Relaxed surfaces of Al17O21N3 (P1)

Miller indices refer to the conventional cell with roughly a = 5.7 Å, b = 8.0 Å, c = 9.7 Å, alpha = 66.2°, beta = 73.0°, gamma = 89.6°. A slab's termination, or an adsorbate's site, needn't be the most stable one. Unless it was free, the lattice is the bulk crystal's, which may come from another functional.

A (011) slab (34 Al, 6 N and 42 O atoms), relaxed in r2SCAN with the first 33 atoms held:
82
Lattice="5.6561 0 0 -2.7644 9.3028 0 0 0 28.154" pbc="T T F"
Al 2.899 2.587 11.202
O 2.907 4.312 11.46
O 0.129 4.298 11.552
O -1.323 8.999 11.621
N 1.667 8.964 11.659
Al 2.887 7.594 12.235
O -1.321 6.488 12.613
O 0.14 1.661 12.728
O 1.526 6.421 12.683
O 2.876 1.732 12.797
Al 0.139 3.431 13.138
Al 1.5 0.487 13.359
Al 4.327 0.476 13.363
Al 0.09 6.851 13.585
O 0.108 8.629 13.948
O 3.013 8.554 13.889
O 1.563 3.788 14.09
O 4.367 3.848 14.064
Al 2.995 2.665 14.489
O 1.568 1.341 15.064
N 4.223 1.308 15.062
O 0.136 5.95 15.187
O 2.95 5.955 15.319
Al 3.026 7.718 15.524
Al -1.321 4.78 15.631
Al 1.576 4.768 15.625
Al 2.92 0.124 15.773
Al 0.051 1.776 16.002
O 0.146 3.604 16.34
O 2.945 3.564 16.25
O 1.486 8.136 16.418
N -1.131 8.196 16.406
Al 0.11 6.91 16.903
O 1.955 0.358 6.8
Al -0.053 8.328 7.536
N 1.311 7.17 7.851
O 0.039 2.375 8.128
O 2.909 2.507 8.132
O -1.297 7.2 8.103
Al 1.48 1.298 8.192
Al 2.973 4.165 8.601
Al 4.272 1.387 8.683
Al 0.063 6.078 8.676
Al 2.794 7.597 8.784
O 0.027 0.119 9.123
O 2.928 0.147 9.145
N -1.135 4.738 9.209
O 1.431 4.699 9.255
Al 0.115 3.406 9.675
O 1.374 2.136 10.357
O 4.431 2.14 10.371
O 0.13 6.695 10.438
O 2.903 6.718 10.485
Al 0.194 8.501 10.725
Al 0.088 0.82 10.947
Al -1.343 5.498 11.03
Al 1.537 5.508 11.116
O 2.946 0.863 17.518
O -1.154 5.577 17.5
O 1.421 5.571 17.498
O 0.09 0.885 17.599
Al 3.001 2.636 17.831
Al 0.116 4.28 18.057
Al -1.311 8.965 18.145
Al 1.618 8.982 18.208
Al 2.97 5.976 18.474
N 4.503 3.121 18.713
O 1.496 3.197 18.716
O 2.954 7.727 18.679
O 0.184 7.783 18.664
Al 0.058 1.775 19.412
O 1.459 0.666 19.698
O 4.371 0.608 19.776
O 3.015 5.042 20.061
O 0.354 5.372 20.2
Al 0.253 7.121 20.32
Al 4.23 3.682 20.429
Al 1.573 3.872 20.466
Al 2.886 0.76 20.728
O 0.12 2.926 20.958
O 2.878 2.65 21.093
O 0.118 8.402 21.413

A (1-11) slab (51 Al, 9 N and 63 O atoms), relaxed in r2SCAN with the first 48 atoms held:
123
Lattice="9.6478 0 0 -1.4964 9.652 0 0 0 26.6843" pbc="T T F"
O 3.263 7.117 10.989
O 9.034 2.242 11.128
O 4.181 2.278 11.077
O 8.082 7.122 11.196
Al 1.706 6.035 11.421
Al 6.489 6.048 11.366
O 0.712 0.114 11.711
O 5.491 0.177 11.711
O 4.983 4.92 11.667
O 0.087 4.96 11.852
Al 0.941 9.138 11.955
Al 7.26 8.717 12.063
Al 4.078 8.159 12.232
O 6.378 2.791 12.41
O 5.794 7.537 12.448
O 1.588 2.737 12.487
N 0.911 7.401 12.46
Al 4.934 1.637 12.742
Al -0.06 1.588 12.782
Al -0.681 6.494 12.779
O 7.319 5.482 13.034
O 8.154 0.444 13.093
O 2.411 5.336 13.121
O 3.297 0.533 13.165
Al 4.122 4.686 13.264
Al 0.865 4.23 13.43
Al 7.235 3.735 13.598
O 8.939 3.141 13.737
O 8.066 7.87 13.698
N 4.044 2.963 13.795
O 3.25 8.001 13.765
Al 2.452 1.983 14.067
Al 1.808 6.883 14.08
Al 6.412 6.88 14.136
O 0.077 5.709 14.346
O 5.608 0.904 14.445
N 0.826 1.061 14.4
O 5.062 5.659 14.416
Al 7.302 0.3 14.618
Al 2.629 9.394 14.783
Al -0.695 8.968 14.913
O 1.6 3.512 15.018
O 1.022 8.325 15.106
O 6.419 3.517 15.225
O 5.875 8.289 15.157
Al 0.044 2.431 15.449
Al 4.826 2.443 15.395
O 3.321 1.315 15.695
O 6.437 0.846 7.074
Al 4.93 0.185 7.561
O 2.092 3.716 7.711
O 7.086 3.806 7.703
O 1.984 8.718 7.787
Al 7.164 2.115 8.077
Al 3.718 3.206 8.244
O 8.064 6.499 8.336
N 3.905 1.46 8.366
O 8.965 1.702 8.398
Al 0.67 2.817 8.389
O 3.093 6.241 8.509
Al 6.895 5.255 8.659
Al 2.505 0.291 8.819
Al 1.652 5.204 8.873
O 0.079 4.268 9.129
O 4.092 8.941 9.102
O -0.571 9.135 9.085
O 4.854 4.119 9.166
Al 2.529 7.775 9.266
Al 5.68 8.249 9.406
Al -0.749 7.402 9.496
O 1.584 1.855 9.661
O 6.342 1.941 9.698
N 5.726 6.507 9.662
O 0.946 6.768 9.686
Al -0.088 0.806 10
Al 4.094 5.593 9.979
Al 4.946 0.845 10.107
O 1.817 9.349 10.347
O 6.72 9.257 10.339
O 7.251 4.52 10.437
N 2.483 4.607 10.427
Al 5.785 3.355 10.72
Al 8.908 3.918 10.659
Al 2.473 2.894 10.964
O 2.332 6.196 15.719
O 7.21 6.162 15.714
O 8.081 1.405 15.795
Al -0.753 5.549 15.917
Al 5.64 5.113 16.071
Al 2.396 4.528 16.271
N 8.864 3.833 16.425
O 4.128 3.983 16.477
O 3.182 8.852 16.457
O 8.103 8.813 16.583
Al 1.787 7.674 16.713
Al 7.287 2.851 16.857
Al 6.442 7.72 16.925
O 5.658 1.895 17.147
O 5.058 6.519 17.092
O 0.171 6.552 17.12
O 0.77 1.727 17.176
Al 8.74 0.658 17.347
Al 2.491 1.105 17.368
O 6.434 4.249 17.749
O 5.802 9.281 17.657
Al 5.584 0.076 17.755
O 1.577 4.307 17.849
N 0.837 9.011 17.886
Al 0.01 3.285 18.007
Al 4.582 3.298 18.188
Al -0.631 7.878 18.17
O 8.267 2.108 18.3
O 2.494 6.762 18.344
O 3.393 2.082 18.449
Al 4.133 6.189 18.485
N 7.401 7.072 18.455
Al 7.515 5.335 18.686
Al 0.877 5.75 18.698
O -0.554 4.657 19.132
O 4.354 4.706 19.248
Al 1.875 8.34 19.231
O 3.441 9.07 19.259
O 0.524 7.211 19.7
